Relaxed structures from a DFT study of SiBr3Cl adsorbed on Si-terminated C54-TiSi2(111)

They can include metastable forms and reference structures, such as a clean host or a free molecule. Learned potentials proposed many of the starting structures, and made any amorphous part.

A slab (Br3ClSi49Ti24), relaxed in rev-vdW-DF2 with the first 30 atoms held:
77
Lattice="11.8869 0 0 -3.2621 11.4608 0 0 0 25" pbc="T T F"
Si 0.07 2.651 6
Si 6.014 2.651 6
Si 2.945 6.471 6
Si 8.889 6.471 6
Si -0.123 10.292 6
Si 5.82 10.292 6
Si 3.042 1.896 6.934
Si 8.986 1.896 6.934
Si -0.026 5.716 6.934
Si 5.917 5.716 6.934
Si 2.849 9.536 6.934
Si 8.792 9.536 6.934
Ti 5.072 0.384 7.256
Ti 11.016 0.384 7.256
Ti 2.004 4.204 7.256
Ti 7.947 4.204 7.256
Ti -1.065 8.024 7.256
Ti 4.879 8.024 7.256
Ti -0.968 3.448 8.19
Ti 4.975 3.448 8.19
Ti 1.907 7.269 8.19
Ti 7.85 7.269 8.19
Ti -1.162 11.089 8.19
Ti 4.782 11.089 8.19
Si 1.062 1.936 8.512
Si 7.005 1.936 8.512
Si 3.937 5.757 8.512
Si 9.88 5.757 8.512
Si 0.868 9.577 8.512
Si 6.812 9.577 8.512
Si 3.995 1.213 9.457
Si 9.941 1.21 9.459
Si 0.929 5.032 9.458
Si 6.873 5.031 9.458
Si -2.14 8.852 9.458
Si 3.803 8.852 9.459
Si 2.921 3.454 9.736
Si 8.864 3.453 9.734
Si -0.149 7.273 9.734
Si 5.795 7.273 9.737
Si 2.725 11.094 9.735
Si 8.67 11.094 9.738
Si -0.049 2.703 10.539
Si 5.891 2.701 10.529
Si 2.826 6.523 10.541
Si 8.77 6.523 10.539
Si -0.244 10.344 10.529
Si 5.703 10.345 10.543
Ti 1.992 1.183 11.128
Ti 7.934 1.187 11.131
Ti -1.076 5.005 11.126
Ti 4.868 5.004 11.13
Ti 1.797 8.826 11.131
Ti 7.743 8.824 11.127
Ti 4.928 0.453 11.906
Ti 10.867 0.451 11.901
Ti 1.854 4.271 11.899
Ti 7.806 4.276 11.896
Ti -1.214 8.09 11.898
Ti 4.732 8.088 11.902
Si 3.622 10.39 12.245
Si 3.804 2.753 12.261
Si 9.751 2.753 12.264
Si 0.739 6.572 12.262
Si 6.682 6.572 12.266
Si -2.338 10.392 12.27
Si 0.2 2.606 12.899
Si 6.138 2.63 12.883
Si 3.075 6.425 12.901
Si 9.018 6.43 12.9
Si -0.003 10.245 12.881
Si 5.953 10.246 12.905
Br 5.472 0.274 15.842
Br 1.906 0.885 15.882
Br 4.211 3.658 16.11
Si 3.861 1.549 16.675
Cl 3.864 1.381 18.71

A slab (Br3ClSi49Ti24), relaxed in rev-vdW-DF2 with the first 30 atoms held:
77
Lattice="11.8869 0 0 -3.2621 11.4608 0 0 0 25" pbc="T T F"
Si 0.07 2.651 6
Si 6.014 2.651 6
Si 2.945 6.471 6
Si 8.889 6.471 6
Si -0.123 10.292 6
Si 5.82 10.292 6
Si 3.042 1.896 6.934
Si 8.986 1.896 6.934
Si -0.026 5.716 6.934
Si 5.917 5.716 6.934
Si 2.849 9.536 6.934
Si 8.792 9.536 6.934
Ti 5.072 0.384 7.256
Ti 11.016 0.384 7.256
Ti 2.004 4.204 7.256
Ti 7.947 4.204 7.256
Ti -1.065 8.024 7.256
Ti 4.879 8.024 7.256
Ti -0.968 3.448 8.19
Ti 4.975 3.448 8.19
Ti 1.907 7.269 8.19
Ti 7.85 7.269 8.19
Ti -1.162 11.089 8.19
Ti 4.782 11.089 8.19
Si 1.062 1.936 8.512
Si 7.005 1.936 8.512
Si 3.937 5.757 8.512
Si 9.88 5.757 8.512
Si 0.868 9.577 8.512
Si 6.812 9.577 8.512
Si 3.997 1.21 9.459
Si 9.94 1.211 9.457
Si 0.929 5.031 9.458
Si 6.871 5.032 9.458
Si -2.139 8.851 9.458
Si 3.804 8.851 9.459
Si 2.92 3.453 9.736
Si 8.865 3.452 9.734
Si -0.148 7.272 9.735
Si 5.795 7.273 9.737
Si 2.726 11.092 9.735
Si 8.67 11.093 9.736
Si -0.05 2.702 10.537
Si 5.892 2.703 10.532
Si 2.826 6.522 10.54
Si 8.768 6.525 10.535
Si -0.242 10.343 10.539
Si 5.701 10.343 10.541
Ti 1.992 1.184 11.129
Ti 7.934 1.184 11.125
Ti -1.077 5.004 11.125
Ti 4.868 5.004 11.131
Ti 1.799 8.824 11.128
Ti 7.742 8.825 11.128
Ti 4.925 0.448 11.9
Ti 10.869 0.45 11.899
Ti 1.855 4.27 11.9
Ti 7.799 4.273 11.896
Ti -1.211 8.092 11.898
Ti 4.73 8.09 11.902
Si 3.805 2.752 12.266
Si 9.749 2.753 12.253
Si 0.736 6.571 12.267
Si 6.683 6.575 12.264
Si -2.331 10.392 12.264
Si 3.615 10.393 12.263
Si 0.196 2.609 12.898
Si 6.142 2.602 12.888
Si 3.073 6.426 12.901
Si 9.019 6.431 12.893
Si 0.004 10.248 12.9
Si 5.951 10.247 12.901
Br 8.784 1.618 15.819
Br -1.211 4.698 15.925
Br 7.066 4.791 16.081
Si 8.872 3.657 16.671
Cl 8.958 3.539 18.707

A slab (Br3ClSi49Ti24), relaxed in rev-vdW-DF2 with the first 30 atoms held:
77
Lattice="11.8869 0 0 -3.2621 11.4608 0 0 0 25" pbc="T T F"
Si 0.07 2.651 6
Si 6.014 2.651 6
Si 2.945 6.471 6
Si 8.889 6.471 6
Si -0.123 10.292 6
Si 5.82 10.292 6
Si 3.042 1.896 6.934
Si 8.986 1.896 6.934
Si -0.026 5.716 6.934
Si 5.917 5.716 6.934
Si 2.849 9.536 6.934
Si 8.792 9.536 6.934
Ti 5.072 0.384 7.256
Ti 11.016 0.384 7.256
Ti 2.004 4.204 7.256
Ti 7.947 4.204 7.256
Ti -1.065 8.024 7.256
Ti 4.879 8.024 7.256
Ti -0.968 3.448 8.19
Ti 4.975 3.448 8.19
Ti 1.907 7.269 8.19
Ti 7.85 7.269 8.19
Ti -1.162 11.089 8.19
Ti 4.782 11.089 8.19
Si 1.062 1.936 8.512
Si 7.005 1.936 8.512
Si 3.937 5.757 8.512
Si 9.88 5.757 8.512
Si 0.868 9.577 8.512
Si 6.812 9.577 8.512
Si 3.997 1.211 9.457
Si 9.94 1.211 9.459
Si 0.929 5.03 9.459
Si 6.87 5.033 9.457
Si -2.139 8.851 9.458
Si 3.803 8.853 9.458
Si 2.92 3.453 9.737
Si 8.862 3.454 9.736
Si -0.148 7.273 9.735
Si 5.795 7.274 9.735
Si 2.726 11.094 9.735
Si 8.67 11.093 9.736
Si -0.048 2.704 10.542
Si 5.893 2.703 10.53
Si 2.825 6.523 10.538
Si 8.767 6.522 10.531
Si -0.242 10.343 10.539
Si 5.7 10.343 10.54
Ti 1.992 1.184 11.127
Ti 7.935 1.185 11.132
Ti -1.077 5.007 11.132
Ti 4.867 5.004 11.128
Ti 1.798 8.825 11.127
Ti 7.743 8.824 11.13
Ti 4.923 0.449 11.899
Ti 10.869 0.449 11.902
Ti 1.855 4.271 11.9
Ti 7.802 4.273 11.906
Ti -1.207 8.095 11.897
Ti 4.728 8.091 11.898
Si 3.8 2.752 12.268
Si 9.756 2.75 12.251
Si 0.739 6.573 12.264
Si 6.681 6.573 12.256
Si -2.33 10.392 12.265
Si 3.612 10.392 12.263
Si 0.203 2.606 12.904
Si 6.134 2.604 12.883
Si 3.076 6.426 12.899
Si 9.013 6.448 12.886
Si 0.006 10.25 12.9
Si 5.948 10.248 12.9
Br 8.249 4.17 15.908
Br 4.66 4.613 15.89
Br 6.829 7.497 16.048
Si 6.571 5.394 16.681
Cl 6.555 5.298 18.72

A slab (Br3ClSi49Ti24), relaxed in rev-vdW-DF2 with the first 30 atoms held:
77
Lattice="11.8869 0 0 -3.2621 11.4608 0 0 0 25" pbc="T T F"
Si 0.07 2.651 6
Si 6.014 2.651 6
Si 2.945 6.471 6
Si 8.889 6.471 6
Si -0.123 10.292 6
Si 5.82 10.292 6
Si 3.042 1.896 6.934
Si 8.986 1.896 6.934
Si -0.026 5.716 6.934
Si 5.917 5.716 6.934
Si 2.849 9.536 6.934
Si 8.792 9.536 6.934
Ti 5.072 0.384 7.256
Ti 11.016 0.384 7.256
Ti 2.004 4.204 7.256
Ti 7.947 4.204 7.256
Ti -1.065 8.024 7.256
Ti 4.879 8.024 7.256
Ti -0.968 3.448 8.19
Ti 4.975 3.448 8.19
Ti 1.907 7.269 8.19
Ti 7.85 7.269 8.19
Ti -1.162 11.089 8.19
Ti 4.782 11.089 8.19
Si 1.062 1.936 8.512
Si 7.005 1.936 8.512
Si 3.937 5.757 8.512
Si 9.88 5.757 8.512
Si 0.868 9.577 8.512
Si 6.812 9.577 8.512
Si 3.998 1.211 9.458
Si 9.941 1.211 9.459
Si 0.928 5.031 9.457
Si 6.872 5.031 9.459
Si -2.14 8.852 9.458
Si 3.804 8.851 9.458
Si 2.92 3.453 9.736
Si 8.863 3.452 9.735
Si -0.147 7.273 9.734
Si 5.795 7.273 9.736
Si 2.727 11.092 9.736
Si 8.67 11.094 9.737
Si -0.049 2.703 10.54
Si 5.895 2.703 10.539
Si 2.825 6.522 10.537
Si 8.767 6.523 10.533
Si -0.244 10.344 10.535
Si 5.701 10.342 10.54
Ti 1.993 1.185 11.128
Ti 7.936 1.184 11.128
Ti -1.078 5.004 11.125
Ti 4.867 5.004 11.129
Ti 1.798 8.825 11.125
Ti 7.743 8.825 11.131
Ti 10.868 0.45 11.902
Ti 4.926 0.452 11.899
Ti 1.857 4.271 11.899
Ti 7.8 4.269 11.9
Ti -1.213 8.093 11.896
Ti 4.73 8.091 11.9
Si 3.806 2.752 12.264
Si 9.751 2.752 12.264
Si 0.737 6.573 12.253
Si 6.68 6.572 12.266
Si -2.33 10.394 12.266
Si 3.611 10.392 12.267
Si 0.201 2.607 12.901
Si 6.141 2.608 12.899
Si 3.07 6.431 12.897
Si 9.017 6.424 12.89
Si 5.947 10.247 12.9
Si 0.006 10.252 12.894
Br -0.194 5.437 15.824
Br 1.695 8.517 15.922
Cl -1.77 8.522 16.042
Si -0.117 7.484 16.657
Br -0.088 7.401 18.861

A slab (Br3ClSi49Ti24), relaxed in rev-vdW-DF2 with the first 30 atoms held:
77
Lattice="11.8869 0 0 -3.2621 11.4608 0 0 0 25" pbc="T T F"
Si 0.07 2.651 6
Si 6.014 2.651 6
Si 2.945 6.471 6
Si 8.889 6.471 6
Si -0.123 10.292 6
Si 5.82 10.292 6
Si 3.042 1.896 6.934
Si 8.986 1.896 6.934
Si -0.026 5.716 6.934
Si 5.917 5.716 6.934
Si 2.849 9.536 6.934
Si 8.792 9.536 6.934
Ti 5.072 0.384 7.256
Ti 11.016 0.384 7.256
Ti 2.004 4.204 7.256
Ti 7.947 4.204 7.256
Ti -1.065 8.024 7.256
Ti 4.879 8.024 7.256
Ti -0.968 3.448 8.19
Ti 4.975 3.448 8.19
Ti 1.907 7.269 8.19
Ti 7.85 7.269 8.19
Ti -1.162 11.089 8.19
Ti 4.782 11.089 8.19
Si 1.062 1.936 8.512
Si 7.005 1.936 8.512
Si 3.937 5.757 8.512
Si 9.88 5.757 8.512
Si 0.868 9.577 8.512
Si 6.812 9.577 8.512
Si 3.996 1.212 9.457
Si 9.941 1.21 9.459
Si 0.928 5.033 9.458
Si 6.873 5.031 9.458
Si -2.14 8.852 9.458
Si 3.803 8.851 9.459
Si 2.92 3.453 9.733
Si 8.864 3.453 9.735
Si -0.148 7.274 9.736
Si 5.795 7.273 9.736
Si 2.726 11.093 9.736
Si 8.67 11.093 9.736
Si -0.05 2.703 10.538
Si 5.894 2.703 10.534
Si 2.826 6.523 10.539
Si 8.77 6.523 10.539
Si -0.244 10.343 10.533
Si 5.701 10.344 10.541
Ti 1.992 1.184 11.127
Ti 7.935 1.186 11.13
Ti -1.077 5.005 11.127
Ti 4.867 5.004 11.13
Ti 1.798 8.825 11.131
Ti 7.742 8.825 11.127
Ti 4.926 0.452 11.902
Ti 10.867 0.45 11.899
Ti 1.855 4.271 11.898
Ti 7.803 4.273 11.899
Ti -1.214 8.091 11.899
Ti 4.732 8.091 11.901
Si 3.809 2.752 12.251
Si 9.751 2.753 12.264
Si 0.737 6.572 12.264
Si 6.681 6.572 12.265
Si -2.334 10.393 12.266
Si 3.616 10.392 12.26
Si 0.201 2.605 12.898
Si 6.141 2.618 12.892
Si 3.072 6.431 12.898
Si 9.017 6.429 12.899
Si 0.001 10.247 12.889
Si 5.951 10.249 12.902
Br 1.678 0.749 15.893
Cl 5.139 0.53 16.01
Br 3.742 3.709 16.009
Si 3.546 1.617 16.698
Br 3.52 1.551 18.903
